Relaxed point defects in Al3PS5Cu2Zn (P-4)

Each is one defect in a periodic cell, named by the atoms that it adds and removes. Nearby atoms may have rearranged, and its site needn't be the most stable one. Unless it was free, the lattice is the bulk crystal's, which may come from another functional.

Zn in place of one P atom (Al24Cu16P7S40Zn9, charge -3), relaxed in r2SCAN:
96
Lattice="7.5485 7.5485 0 -7.5485 7.5485 0 0 0 15.9485" pbc="T T T"
Al 1.844 1.96 0.037
Al 1.896 5.593 0.021
Al -5.648 5.653 0.04
Al -1.913 9.487 0.02
Al -1.832 1.972 0.094
S -3.762 5.653 1.318
S 3.773 5.656 1.317
S -3.733 9.448 1.293
S 3.713 9.444 1.298
Zn 0.031 1.85 1.36
P -0.032 5.673 1.393
P 0.025 9.426 1.37
P -0.03 13.16 1.408
Cu -3.779 7.562 2.631
Cu 3.785 7.566 2.637
Cu -3.779 11.309 2.649
Al -0.009 0.068 2.714
Al -0.009 3.658 2.695
Al 0.002 7.541 2.735
Al 0.004 11.299 2.75
Cu 3.789 11.303 2.653
S 1.895 7.535 4.023
S -1.893 7.572 4.026
S -1.89 11.296 4.031
S 1.898 11.325 4.027
S -1.928 3.821 4.072
S 1.922 3.842 4.05
S -5.621 7.47 4.057
S 5.612 7.499 4.076
Al -1.882 1.89 5.215
Cu 1.879 1.885 5.277
Al 1.901 5.665 5.305
Al -1.881 9.435 5.297
Cu 1.871 9.43 5.332
Al 1.896 13.191 5.309
Cu -1.882 5.691 5.374
Cu -1.877 13.176 5.379
S -0.042 1.893 6.576
S -3.809 5.641 6.645
S 0.051 5.674 6.633
S 3.742 5.652 6.647
S -3.746 9.44 6.591
S -0.04 9.444 6.628
S 3.815 9.441 6.586
S 0.052 13.194 6.647
Zn 0.001 0.027 7.935
Zn 0.001 3.759 7.943
Zn -3.782 7.554 7.949
Zn 3.793 7.567 7.947
Zn 0.01 7.555 7.965
Zn -3.784 11.304 7.993
Zn 0.004 11.319 8
Zn 3.794 11.296 7.987
S -1.884 7.511 9.31
S 5.676 7.523 9.319
S -5.669 7.606 9.316
S 1.898 7.603 9.316
S 1.868 3.725 9.359
S -1.862 3.788 9.359
S 1.894 11.288 9.366
S -1.884 11.351 9.367
Cu -5.687 5.695 10.616
Al -1.877 5.667 10.625
Cu 1.862 5.682 10.598
Al 5.675 5.685 10.637
Cu -1.881 9.406 10.636
Al -5.674 9.421 10.67
Al 1.888 9.425 10.654
Cu 5.676 9.411 10.659
S -3.755 5.646 11.862
S 3.783 5.647 11.857
S -0.022 5.654 11.915
S -3.789 9.439 11.919
S 3.747 9.436 11.925
S 0.022 9.452 11.935
S -0.023 13.214 11.933
S 0.024 1.917 11.963
Al -3.785 7.514 13.168
Al -0.006 7.542 13.2
Al 3.779 7.51 13.176
Al -0.002 0.013 13.25
Cu -3.727 11.35 13.262
Cu -0.001 11.336 13.325
Cu 3.726 11.341 13.268
Cu -0.003 3.809 13.383
P -5.621 7.52 14.548
S -1.962 3.805 14.568
S 1.962 3.829 14.561
P 1.887 7.522 14.557
P -1.9 7.576 14.555
P 5.619 7.577 14.552
S -1.888 11.33 14.627
S 1.882 11.351 14.631
Al -1.92 5.609 15.925
Al 5.627 5.661 15.945
Al 1.926 9.474 15.926

Zn in place of one P atom (Al24Cu16P7S40Zn9, charge +2, atomic moments summing to 0.4 μB), relaxed in r2SCAN:
96
Lattice="7.5485 7.5485 0 -7.5485 7.5485 0 0 0 15.9485" pbc="T T T"
Al -5.618 5.62 0.004
Al 1.936 5.627 0.012
Al -1.879 9.494 0
Zn -0.083 1.996 1.168
S -3.766 5.667 1.31
S 3.781 5.664 1.315
S 3.644 9.457 1.317
P -0.025 13.256 1.348
P -0.034 5.622 1.353
S -3.694 9.458 1.36
P 0.015 9.46 1.382
Cu -3.738 7.543 2.639
Cu 3.763 7.557 2.619
Cu 3.712 11.344 2.625
Cu 3.789 3.808 2.662
Al 0.011 7.559 2.767
Al -0.001 11.352 2.78
Al 0.06 15.005 2.89
Al 0.016 4.006 3.015
S -1.954 3.716 3.987
S -5.582 7.55 4.04
S 1.914 7.526 4.005
S -1.881 7.568 4.014
S 5.647 7.612 3.972
S -1.895 11.319 4.019
S 1.895 11.359 4.018
S 1.954 3.801 4.064
Cu -1.826 5.624 5.28
Al -5.645 5.656 5.338
Al -1.862 9.446 5.318
Cu 1.859 9.438 5.311
Cu -1.833 13.249 5.301
Al -1.879 1.881 5.359
Cu 1.878 1.89 5.369
Al 1.919 5.698 5.356
S -0.033 1.893 6.63
S -3.757 5.649 6.571
S 0.052 5.658 6.615
S 3.802 5.683 6.582
S -3.73 9.449 6.589
S 3.786 9.444 6.581
S -0.024 9.45 6.617
S 0.053 13.224 6.621
Zn -3.761 7.549 7.947
Zn -3.77 3.776 7.983
Zn 0.008 3.78 8.006
Zn -7.543 7.551 8
Zn -0.004 7.562 7.971
Zn 3.779 7.564 7.965
Zn -3.748 11.335 7.975
Zn 0.001 11.329 7.999
S 1.908 3.763 9.344
S -1.888 7.517 9.318
S 5.655 7.516 9.33
S -5.641 7.594 9.315
S 1.889 7.592 9.313
S -1.885 3.793 9.353
S 1.892 11.321 9.353
S -1.881 11.35 9.365
Cu -5.673 5.705 10.633
Al -1.889 5.67 10.614
Cu 1.889 5.694 10.617
Al 5.661 5.671 10.634
Al -5.651 9.44 10.615
Cu -1.885 9.411 10.63
Al 1.873 9.441 10.613
Cu 5.652 9.413 10.635
S 0.024 1.93 11.907
S 3.777 5.627 11.92
S -3.759 5.659 11.909
S -0.022 5.655 11.91
S 3.737 9.449 11.912
S -3.792 9.462 11.923
S 0.018 9.465 11.928
S -0.025 13.219 11.939
Al 3.737 7.539 13.13
Al -3.769 7.557 13.145
Al -0.013 0.043 13.151
Al -0.012 7.553 13.152
Cu -0.006 3.798 13.266
Cu 3.747 3.769 13.309
Cu -0.024 11.339 13.302
Cu 3.73 11.337 13.257
P 5.627 7.585 14.526
S -1.929 3.812 14.552
S 1.856 3.77 14.639
P -5.666 7.523 14.557
P 1.872 7.515 14.55
P -1.897 7.591 14.554
S -1.907 11.337 14.629
S 1.868 11.345 14.612
Al -5.354 9.453 15.844
Al 5.327 9.522 15.806
Al -1.962 5.647 15.897
Al 5.595 5.663 15.908
Al 1.857 9.469 15.886

Zn in place of one P atom (Al24Cu16P7S40Zn9, charge -2, atomic moments summing to 0.5 μB), loosely relaxed in r2SCAN:
96
Lattice="7.5485 7.5485 0 -7.5485 7.5485 0 0 0 15.9485" pbc="T T T"
Al -1.934 1.973 0.029
Al 1.904 5.577 0.024
Al -5.645 5.668 0.043
Al 5.634 5.682 0.001
Al -1.89 9.485 0.013
Zn 0.026 1.864 1.217
S -3.76 5.651 1.321
S 3.781 5.656 1.321
S -3.713 9.449 1.292
S 3.689 9.445 1.299
P -0.03 5.563 1.406
P 0.026 9.432 1.386
P -0.026 13.284 1.431
Cu -3.766 7.562 2.618
Cu 3.777 7.564 2.631
Cu -3.768 11.311 2.643
Cu 3.774 11.305 2.65
Al 0.002 7.496 2.728
Al 0.002 11.355 2.743
Al 0.004 0.206 2.837
Al -0.008 3.547 2.812
S 1.894 7.522 4.015
S -1.891 7.561 4.016
S -1.89 11.307 4.023
S 1.893 11.336 4.022
S -1.938 3.779 4.074
S 1.936 3.806 4.056
S -5.596 7.5 4.066
S 5.605 7.532 4.08
Cu 1.884 1.884 5.324
Al 1.889 5.656 5.305
Al -1.868 9.434 5.285
Cu 1.859 9.428 5.315
Al 5.632 9.434 5.287
Al 1.892 13.195 5.314
Cu -1.875 5.678 5.358
Cu -1.873 13.183 5.369
S -0.052 1.899 6.598
S -3.802 5.637 6.627
S 3.74 5.647 6.625
S 0.047 5.655 6.633
S -3.724 9.438 6.594
S -0.039 9.443 6.622
S 3.777 9.438 6.605
S 0.049 13.202 6.641
Zn 0.002 0.023 7.949
Zn -3.774 7.549 7.948
Zn 0.003 3.761 7.98
Zn 3.777 7.549 7.954
Zn 0.004 7.55 7.958
Zn -3.767 11.307 7.99
Zn 0.003 11.319 7.997
Zn 3.778 11.302 7.999
S -1.883 7.509 9.31
S 5.668 7.522 9.315
S -5.662 7.605 9.314
S 1.886 7.597 9.316
S 1.886 3.734 9.359
S -1.876 3.786 9.364
S -1.878 11.35 9.369
S 1.884 11.29 9.373
Cu -5.686 5.699 10.615
Al -1.876 5.667 10.625
Cu 1.863 5.684 10.606
Al 5.673 5.685 10.635
Cu -1.878 9.403 10.634
Al -5.664 9.425 10.662
Al 1.88 9.422 10.652
Cu 5.669 9.407 10.66
S -3.756 5.649 11.864
S -0.022 5.645 11.92
S 3.785 5.647 11.864
S -3.781 9.439 11.923
S 3.74 9.439 11.926
S 0.017 9.456 11.94
S -0.023 13.219 11.93
S 0.026 1.915 11.952
Al -0.004 0.018 13.234
Al -3.758 7.515 13.162
Al 0 7.539 13.189
Al 3.757 7.513 13.166
Cu 0 11.344 13.316
Cu 3.697 11.344 13.261
Cu -3.695 11.351 13.261
Cu 0 3.798 13.376
S -1.975 3.804 14.546
S 1.977 3.829 14.543
P -5.611 7.516 14.526
P 5.607 7.579 14.533
P 1.876 7.509 14.568
P -1.877 7.568 14.564
S -1.867 11.342 14.647
S 1.867 11.359 14.648
Al 1.944 1.953 15.917
Al -1.92 5.595 15.925
Al 1.902 9.47 15.918

Zn in place of one Cu atom (Al24Cu15P8S40Zn9, charge +1), relaxed in r2SCAN:
96
Lattice="7.5485 7.5485 0 -7.5485 7.5485 0 0 0 15.9485" pbc="T T T"
Al -1.929 1.934 0.007
Al 1.923 5.622 0.007
Al -1.915 9.479 0.012
Al 1.924 13.162 0.012
S 3.783 5.648 1.314
S -3.763 5.656 1.315
S -3.785 9.444 1.31
S 3.763 9.444 1.314
P 0.027 1.891 1.363
P -0.023 5.656 1.373
P 0.027 9.443 1.376
P -0.026 13.206 1.37
Cu -3.776 3.775 2.634
Cu 3.773 7.547 2.611
Cu -3.76 7.553 2.615
Cu -3.749 11.317 2.628
Al -0.035 3.771 2.738
Al 7.515 7.55 2.73
Al 0.002 7.551 2.748
Al 0.004 11.325 2.758
S -1.908 3.759 4.013
S 1.901 3.813 3.999
S -5.645 7.514 4.001
S 1.907 7.526 4.003
S -1.902 7.568 4.007
S 5.638 7.565 4.007
S -1.898 11.303 4.011
S 1.906 11.343 4.009
Zn 1.879 1.892 5.333
Cu -1.86 5.665 5.318
Al 1.879 5.694 5.328
Al -1.846 9.436 5.282
Cu 1.86 9.434 5.317
Al 5.639 9.436 5.279
Cu -1.859 13.208 5.314
Al 1.88 13.174 5.329
S -0.056 1.887 6.634
S -3.793 5.656 6.584
S 0.035 5.655 6.623
S 3.757 5.655 6.578
S -3.723 9.44 6.608
S -0.038 9.439 6.624
S 3.799 9.443 6.581
S 0.034 13.204 6.619
Zn 0.001 3.806 8.03
Zn 3.777 3.819 8.012
Zn -3.769 7.508 7.993
Zn 0.009 7.551 7.985
Zn 3.773 7.551 7.95
Zn 0.004 11.321 8.003
Zn 3.773 11.318 7.985
Zn -0.002 15.056 8.009
S -1.883 7.508 9.326
S 5.651 7.507 9.322
S -5.657 7.591 9.326
S 1.899 7.59 9.321
S -1.892 3.794 9.363
S 1.892 3.751 9.367
S -1.886 11.346 9.363
S 1.892 11.302 9.36
Cu -5.66 5.687 10.641
Al -1.887 5.667 10.649
Cu 1.887 5.695 10.64
Al 5.661 5.668 10.649
Cu -1.883 9.408 10.641
Al 1.89 9.431 10.643
Cu 5.662 9.405 10.641
Al -5.659 9.429 10.655
S 0.019 1.906 11.933
S -3.754 5.647 11.93
S -0.019 5.645 11.933
S 3.793 5.643 11.927
S -3.79 9.455 11.928
S 0.023 9.453 11.932
S 3.756 9.451 11.928
S -0.018 13.191 11.932
Al 0 -0.001 13.18
Al 0.002 7.549 13.183
Al 3.779 7.548 13.169
Al -3.776 7.551 13.171
Cu -3.775 3.774 13.304
Cu 0 3.776 13.324
Cu 3.777 3.776 13.307
Cu 0 11.322 13.323
S -1.895 3.767 14.625
S 1.896 3.787 14.627
P -5.658 7.515 14.564
P 1.898 7.527 14.56
P -1.894 7.574 14.562
P 5.658 7.577 14.565
S -1.893 11.311 14.628
S 1.895 11.332 14.626
Al -1.933 5.631 15.917
Al 5.613 5.629 15.914
Al -5.61 9.466 15.906
Al 1.932 9.469 15.919

Zn in place of one Al atom (Al23Cu16P8S40Zn9, charge -1), loosely relaxed in r2SCAN:
96
Lattice="7.5485 7.5485 0 -7.5485 7.5485 0 0 0 15.9485" pbc="T T T"
Al -1.902 1.928 0.045
Al -5.63 5.629 0.005
Al -1.945 9.477 0.052
S -3.766 5.649 1.317
S 3.779 5.657 1.316
S 3.759 9.443 1.32
P 0.011 1.893 1.39
P -0.024 5.656 1.375
S -3.752 9.442 1.351
P 0.036 9.441 1.379
P -0.03 13.202 1.377
Cu -3.769 3.773 2.648
Cu 3.776 7.548 2.632
Cu -3.753 7.554 2.631
Cu -3.746 11.317 2.642
Al -0.008 0.017 2.743
Al -0.007 3.759 2.752
Al 0.003 7.545 2.752
Al 0.003 11.323 2.764
S -1.902 3.76 4.027
S 1.903 3.8 4.006
S -5.646 7.523 4.004
S 1.903 7.525 4.017
S -1.888 7.565 4.026
S 5.645 7.566 4.022
S -1.885 11.311 4.03
S 1.904 11.347 4.018
Al -1.88 1.889 5.3
Cu 1.86 1.888 5.305
Cu -1.858 5.661 5.332
Al 1.879 5.652 5.299
Al -1.873 9.438 5.301
Cu 1.859 9.436 5.318
Cu -1.857 13.215 5.334
Al 1.878 13.216 5.299
S -0.038 1.898 6.619
S -3.802 5.658 6.586
S 0.046 5.656 6.629
S 3.747 5.654 6.587
S -3.749 9.441 6.576
S -0.038 9.442 6.628
S 3.798 9.442 6.584
S 0.047 13.209 6.631
Zn 3.776 7.549 7.947
Zn -3.779 7.553 7.946
Zn 0.009 0.01 7.973
Zn -3.774 3.775 7.975
Zn 0.004 3.773 8.001
Zn 3.768 3.769 7.974
Zn 0.001 7.55 7.975
Zn 0 11.324 8.001
S -1.896 7.51 9.315
S 5.661 7.51 9.314
S -5.654 7.596 9.327
S 1.895 7.594 9.32
S 1.891 3.744 9.371
S -1.89 3.799 9.359
S -1.896 11.348 9.358
S 1.892 11.296 9.364
Cu -5.662 5.69 10.639
Al -1.89 5.673 10.639
Cu 1.887 5.692 10.636
Al 5.659 5.674 10.638
Cu -1.895 9.408 10.638
Al 1.89 9.427 10.648
Cu 5.667 9.407 10.639
Al -5.659 9.427 10.665
S 0.018 1.904 11.941
S -3.749 5.644 11.924
S -0.026 5.657 11.923
S 3.799 5.66 11.921
S -3.791 9.451 11.941
S 0.018 9.454 11.93
S 3.757 9.451 11.93
S -0.027 13.189 11.925
Al -7.53 7.539 13.198
Al -3.791 7.541 13.193
Al -0.005 7.551 13.192
Al 3.776 7.55 13.186
Cu -3.774 3.775 13.312
Cu 0.005 3.797 13.332
Cu 3.768 3.798 13.315
Cu -0.002 11.323 13.332
S -1.898 3.757 14.637
S 1.894 3.816 14.602
P -5.657 7.491 14.551
P 1.89 7.528 14.567
P -1.894 7.579 14.57
P 5.66 7.577 14.568
S -1.893 11.306 14.637
S 1.895 11.326 14.634
Al -1.933 5.629 15.926
Al 1.92 5.593 15.94
Al 5.609 5.626 15.925
Zn -5.642 9.428 15.92
Al 1.934 9.465 15.927

Al in place of one S atom (Al25Cu16P8S39Zn8, charge +1), relaxed in r2SCAN:
96
Lattice="7.5485 7.5485 0 -7.5485 7.5485 0 0 0 15.9485" pbc="T T T"
Al -1.69 9.478 0.049
Al 1.772 1.899 0.054
S 3.79 5.601 1.253
S -3.759 5.675 1.253
S 3.785 9.431 1.318
P -0.119 1.884 1.393
P -0.024 5.635 1.355
P 0.225 9.426 1.372
P -0.03 13.188 1.357
Al -3.7 9.425 1.539
Cu -3.779 3.803 2.6
Cu 3.772 7.492 2.585
Al 0.067 7.534 2.711
Al 7.491 7.531 2.733
Al 0.066 11.302 2.725
Al -0.054 3.764 2.752
Cu 3.772 4.068 2.869
Cu -3.779 7.228 2.854
S -1.932 3.759 4.017
S 1.856 3.765 4.025
S -5.698 7.519 4.018
S 1.924 7.494 4.008
S 5.618 7.537 4.012
S -1.864 7.589 3.974
S -1.864 11.253 3.981
S 1.923 11.347 4.015
Cu 1.836 1.866 5.339
Cu -1.896 5.682 5.3
Al 1.853 5.651 5.329
Al -1.871 9.422 5.342
Cu 1.866 9.418 5.298
Al 5.649 9.423 5.298
Cu -1.899 13.161 5.3
Al 1.856 13.187 5.333
S -0.063 1.881 6.614
S 0.001 5.648 6.61
S 3.731 5.624 6.58
S -3.812 5.657 6.58
S -3.76 9.429 6.559
S -0.024 9.425 6.615
S 3.785 9.425 6.572
S 0 13.18 6.605
Zn 3.773 7.535 7.942
Zn -0.017 3.761 8
Zn -3.783 7.545 7.952
Zn -0.009 7.532 7.982
Zn 7.529 7.53 7.962
Zn -3.785 11.298 7.985
Zn -0.001 11.31 8.004
Zn 3.771 11.306 7.965
S 1.88 3.74 9.348
S -1.903 7.5 9.311
S 5.648 7.495 9.31
S -5.67 7.578 9.299
S 1.892 7.576 9.304
S -1.896 11.326 9.349
S 1.894 11.299 9.349
S -1.905 3.791 9.355
Cu -5.648 5.688 10.627
Al -1.897 5.664 10.634
Cu 1.893 5.679 10.617
Al -5.664 9.415 10.623
Cu -1.89 9.395 10.63
Al 1.893 9.42 10.617
Cu 5.66 9.396 10.621
Al -1.886 13.2 10.621
S 0.017 1.901 11.91
S -0.013 5.628 11.904
S 3.797 5.608 11.908
S -3.754 5.67 11.934
S 0.027 9.445 11.905
S 3.755 9.439 11.91
S -3.798 9.453 11.909
S -0.014 13.193 11.905
Al 0.014 7.535 13.138
Al 3.78 7.518 13.123
Al -7.544 7.546 13.154
Al -3.768 7.579 13.183
Cu -3.763 3.775 13.263
Cu 0.005 3.769 13.295
Cu -3.776 11.308 13.303
Cu 0.023 11.324 13.276
P 1.909 7.5 14.526
P -1.856 7.592 14.543
P 5.651 7.559 14.529
S 1.883 3.736 14.628
S -1.896 3.759 14.602
P -5.668 7.533 14.563
S -1.859 11.281 14.591
S 1.915 11.329 14.595
Al -1.895 5.642 15.862
Al 1.894 5.588 15.909
Al 2.022 9.452 15.866
Al 5.591 9.465 15.922
Al -1.898 13.146 15.856
Al 1.891 13.167 15.914

Al in place of one S atom (Al25Cu16P8S39Zn8, charge +3), relaxed in r2SCAN:
96
Lattice="7.5485 7.5485 0 -7.5485 7.5485 0 0 0 15.9485" pbc="T T T"
Al -1.928 1.934 0.002
S 3.79 5.626 1.283
S -3.757 5.68 1.281
S 3.774 9.451 1.325
P 0.018 1.9 1.394
P -0.021 5.654 1.368
P 0.08 9.456 1.374
P -0.027 13.206 1.365
Al -3.643 9.448 1.901
Cu -3.785 3.809 2.618
Cu 3.765 7.525 2.595
Al 0.045 7.543 2.732
Al -0.03 3.788 2.771
Al 7.525 7.54 2.753
Al 0.048 11.341 2.754
Cu 3.774 4.103 2.91
Cu -3.776 7.233 2.89
S -1.919 3.757 4.007
S -5.679 7.542 4.048
S 1.912 7.526 3.999
S -1.875 7.605 4.009
S 5.633 7.569 3.99
S -1.876 11.262 4.015
S 1.915 11.346 4.013
S 1.867 3.78 4.052
Cu -1.902 5.676 5.306
Cu 5.646 5.652 5.296
Cu 1.865 9.432 5.312
Al 5.651 9.435 5.316
Cu 1.841 1.885 5.378
Al 1.86 5.693 5.351
Al -1.88 9.432 5.41
Al 1.862 13.179 5.354
S -0.061 1.892 6.623
S -3.809 5.656 6.592
S -0.005 5.668 6.603
S 3.741 5.653 6.584
S -3.769 9.437 6.608
S -0.016 9.43 6.629
S 3.783 9.439 6.575
S -0.009 13.188 6.597
Zn -0.016 3.779 7.997
Zn 3.76 3.786 8.002
Zn -3.784 7.535 7.987
Zn -0.007 7.539 8.001
Zn 7.521 7.537 7.962
Zn 3.775 7.556 7.952
Zn -0.003 11.32 8.008
Zn 3.77 11.307 7.984
S -1.895 7.5 9.334
S 5.651 7.51 9.321
S -5.686 7.572 9.311
S 1.893 7.586 9.317
S -1.896 3.783 9.357
S 1.871 3.761 9.352
S -1.893 11.338 9.355
S 1.887 11.311 9.355
Al 1.872 1.878 10.602
Al -1.889 5.648 10.626
Cu -5.667 5.695 10.637
Cu 1.881 5.692 10.624
Al 5.658 5.664 10.615
Cu -1.882 9.404 10.625
Al 1.895 9.435 10.617
Cu 5.655 9.404 10.633
S 0.019 1.903 11.921
S -3.755 5.636 11.922
S -0.009 5.622 11.927
S 3.793 5.653 11.906
S -3.803 9.464 11.89
S 0.024 9.451 11.919
S 3.753 9.46 11.923
S -0.023 13.184 11.929
Al 0.031 7.539 13.132
Al -3.777 7.563 13.101
Al 3.784 7.553 13.139
Al 7.541 7.551 13.149
Cu 3.769 3.783 13.235
Cu -3.766 3.774 13.291
Cu 0.009 3.759 13.309
Cu 0.006 11.321 13.3
P -5.637 7.512 14.539
P 1.905 7.52 14.546
P -1.893 7.556 14.512
S -1.886 3.766 14.619
S 1.928 3.789 14.603
P 5.662 7.588 14.551
S -1.912 11.342 14.576
S 1.9 11.339 14.616
Al 1.75 1.915 15.791
Al -1.65 9.487 15.762
Al -1.898 5.632 15.893
Al 1.899 5.631 15.94
Al 5.648 5.656 15.893
Al 1.986 9.464 15.885
Al 1.899 13.168 15.943

Al in place of one S atom (Al25Cu16P8S39Zn8, charge -1), loosely relaxed in r2SCAN:
96
Lattice="7.5485 7.5485 0 -7.5485 7.5485 0 0 0 15.9485" pbc="T T T"
Al -5.633 5.653 0.002
Al 5.616 9.477 0.028
P -0.011 1.893 1.327
S 3.788 5.514 1.294
S -3.763 5.755 1.331
P 0.091 9.438 1.334
S 3.769 9.419 1.338
P -0.017 5.651 1.36
P -0.027 13.2 1.362
Al -3.785 9.464 1.64
Cu -3.769 3.819 2.585
Cu 3.777 7.45 2.572
Al -0.004 0.016 2.712
Al -0.01 3.751 2.724
Al 0.032 7.563 2.713
Al 0.041 11.298 2.723
Cu -3.748 7.431 2.911
Cu 3.806 3.96 2.969
S -1.905 3.746 3.994
S 1.921 7.518 3.994
S 5.645 7.565 3.988
S 1.924 11.335 4.001
S 1.827 3.816 4.088
S -5.72 7.483 4.082
S -1.79 7.516 4.094
S -1.783 11.336 4.097
Cu 1.84 1.873 5.326
Al 1.829 5.69 5.333
Al -1.856 9.424 5.306
Cu 1.855 9.425 5.298
Al 5.664 9.431 5.279
Al 1.832 13.165 5.331
Cu -1.856 5.593 5.362
Cu 5.69 5.719 5.36
S -0.061 1.891 6.622
S -3.818 5.645 6.581
S 3.729 5.658 6.58
S -3.749 9.43 6.551
S -0.024 9.438 6.635
S 3.795 9.43 6.56
S 0.024 5.667 6.682
S 0.025 13.197 6.68
Zn -3.783 7.549 7.932
Zn 3.771 7.551 7.939
Zn -3.787 11.306 7.948
Zn -0.005 0.016 7.988
Zn -0.007 3.761 8.007
Zn -0.017 7.57 8.004
Zn -0.013 11.305 8.02
Zn 3.768 11.306 7.956
S -1.919 7.523 9.32
S 5.643 7.513 9.313
S -5.653 7.603 9.312
S 1.897 7.596 9.314
S 1.893 3.738 9.352
S -1.909 3.797 9.351
S -1.918 11.333 9.353
S 1.897 11.29 9.355
Cu -5.648 5.694 10.604
Al -1.905 5.676 10.623
Cu 1.897 5.685 10.607
Al 5.65 5.666 10.618
Al 1.898 9.426 10.641
Cu 5.648 9.409 10.63
Al -5.656 9.428 10.652
Cu -1.896 9.411 10.654
S 0.007 1.897 11.915
S -3.759 5.651 11.911
S -0.023 5.657 11.872
S 3.793 5.654 11.904
S 0.033 9.447 11.918
S -3.801 9.458 11.942
S 3.755 9.454 11.932
S -0.018 13.207 11.871
Al -3.773 7.544 13.187
Al 0.005 7.532 13.169
Al 3.777 7.541 13.167
Al -0.007 15.081 13.167
Cu -3.769 3.79 13.288
Cu -0.083 3.802 13.261
Cu 3.774 3.806 13.329
Cu 0.081 11.345 13.266
S 1.82 3.832 14.518
P -5.679 7.512 14.523
P -1.868 7.575 14.531
S -1.822 11.349 14.524
S -1.918 3.778 14.642
P 1.904 7.52 14.555
P 5.648 7.573 14.558
S 1.925 11.346 14.637
Al 1.907 5.585 15.919
Al -1.924 5.667 15.91
Al -5.562 9.51 15.872
Al -1.953 9.525 15.943
Al 1.963 9.465 15.925
Al -1.912 13.142 15.877

Al in place of one S atom (Al25Cu16P8S39Zn8, charge -3), loosely relaxed in r2SCAN:
96
Lattice="7.5485 7.5485 0 -7.5485 7.5485 0 0 0 15.9485" pbc="T T T"
Al -1.878 1.948 0.039
Cu -3.556 11.036 0.248
Al -5.213 9.201 0.389
Al -2.318 9.03 0.553
S 3.774 5.722 1.171
S -3.791 5.463 1.286
S 3.771 9.379 1.288
P 0.047 1.871 1.36
P -0.041 5.659 1.381
P 0.021 9.396 1.363
P -0.031 13.198 1.373
Cu -3.842 7.652 1.909
Al -3.804 9.961 2.407
Al 0.007 3.744 2.733
Cu 3.793 7.51 2.663
Al -7.523 7.552 2.745
Cu 3.769 11.196 2.689
Al -0.017 11.273 2.727
Al 0.016 7.553 2.77
S -1.897 3.729 4.022
S -5.661 7.439 4.033
S 1.931 7.509 4.034
S 5.661 7.545 4.03
S 1.884 11.304 4.022
S 1.841 3.829 4.053
S -1.79 7.492 4.127
S -1.81 11.322 4.108
Cu -5.673 9.398 5.248
Al -1.858 1.87 5.291
Al 1.831 5.656 5.319
Al -1.829 9.407 5.281
Cu 1.851 9.413 5.333
Al 1.832 13.166 5.306
Cu -1.833 5.59 5.383
Cu -1.839 13.228 5.373
S -3.736 9.429 6.546
S -0.02 1.876 6.626
S -3.822 5.623 6.587
S 3.729 5.651 6.592
S 3.813 9.421 6.577
S 0.042 5.651 6.71
S -0.024 9.429 6.675
S 0.043 13.192 6.699
Zn -3.782 7.544 7.901
Zn 3.77 7.538 7.945
Zn -3.775 11.295 7.94
Zn 0.016 3.744 8.017
Zn -7.529 7.557 8.001
Zn -0.03 7.552 8.016
Zn -0.019 11.304 8.036
Zn 3.767 11.301 7.964
S -1.939 7.516 9.332
S 5.65 7.506 9.316
S -5.627 7.605 9.327
S 1.893 7.593 9.323
S 1.916 3.734 9.366
S -1.901 3.798 9.356
S -1.925 11.341 9.375
S 1.896 11.29 9.369
Cu -5.647 5.695 10.626
Al -1.909 5.673 10.644
Cu 1.9 5.682 10.628
Al 5.638 5.673 10.649
Al 1.887 9.424 10.65
Cu 5.653 9.406 10.632
Al -5.63 9.429 10.676
Cu -1.94 9.406 10.668
S 0.023 1.911 11.902
S -3.759 5.649 11.933
S -0.028 5.67 11.884
S 3.785 5.663 11.93
S 0.009 9.448 11.902
S 3.748 9.456 11.924
S -0.023 13.225 11.88
S -3.808 9.461 11.995
Al -3.783 7.535 13.245
Al -7.515 7.564 13.183
Al -0.043 7.555 13.191
Al 3.772 7.556 13.189
Cu 0.033 11.34 13.249
Cu -0.031 3.813 13.271
Cu 3.767 11.324 13.323
Cu 3.739 3.832 13.498
P 1.866 7.537 14.525
P 5.679 7.647 14.521
S -1.893 3.763 14.614
S 1.792 3.778 14.629
P -5.673 7.5 14.58
P -1.894 7.564 14.579
S 1.874 11.29 14.61
S -1.826 11.425 14.57
Al 5.66 5.689 15.838
Al -1.948 5.632 15.916
Al 1.866 5.607 15.891
Al 1.899 9.439 15.945
Al 1.901 13.138 15.939
